Relaxed surfaces of Cs3TeTaLu2Ge3O16 (Cm)

Miller indices refer to the conventional cell with roughly a = 11.7 Å, b = 11.6 Å, c = 8.2 Å, beta = 88.5°. A slab's termination, or an adsorbate's site, needn't be the most stable one. Unless it was free, the lattice is the bulk crystal's, which may come from another functional.

A (110) slab (6 Cs, 6 Ge, 4 Lu, 32 O, 2 Ta and 2 Te atoms), relaxed in r2SCAN with the first 23 atoms held:
52
Lattice="8.221 0 0 -0.1163 8.2648 0 0 0 31.1004" pbc="T T F"
O 0.433 3.146 12.443
O 6.502 4.989 12.408
O 6.702 1.141 12.531
O 0.31 7.544 12.5
O 2.499 1.201 12.618
Ge 7.564 4.102 13.444
Ge 3.568 0.044 13.472
Cs 3.448 4.261 13.479
O 0.229 1.166 14.411
O 4.584 1.229 14.374
O 6.446 7.541 14.438
Te 6.506 1.181 14.466
O 6.468 3.103 14.476
O 0.287 5.018 14.565
Lu 0.496 7.107 14.712
O 2.599 7.387 14.652
O 6.456 1.256 16.388
O 0.221 7.413 16.801
Ge 7.298 0.097 17.483
Cs 3.235 0.254 17.519
Cs 7.227 4.314 17.544
O 5.955 7.435 18.261
O 8.056 1.279 18.596
O 0.637 7.662 8.279
O 6.645 1.329 8.437
Ge 7.703 0.166 9.156
Cs 3.621 0.108 9.343
Cs 7.487 4.056 9.522
O 6.6 7.266 10.039
O 0.427 1.168 10.406
Lu 6.359 7.084 12.122
Ta 0.607 1.176 12.276
O 4.242 7.357 12.276
Lu 5.748 7.196 20.341
Ta 0.041 1.334 20.487
O 3.663 7.457 20.51
O 8.067 3.258 20.644
O 5.956 5.129 20.6
O 7.95 7.651 20.697
O 6.131 1.243 20.762
O 1.919 1.294 20.761
Ge 2.977 0.166 21.677
Ge 7.011 4.257 21.653
Cs 2.908 4.4 21.938
O 3.977 1.394 22.508
O 7.935 1.258 22.613
Te 5.924 1.32 22.663
O 5.895 3.283 22.662
O 8.031 5.183 22.685
O 5.908 7.628 22.706
Lu -0.071 7.25 22.76
O 1.991 7.506 22.834
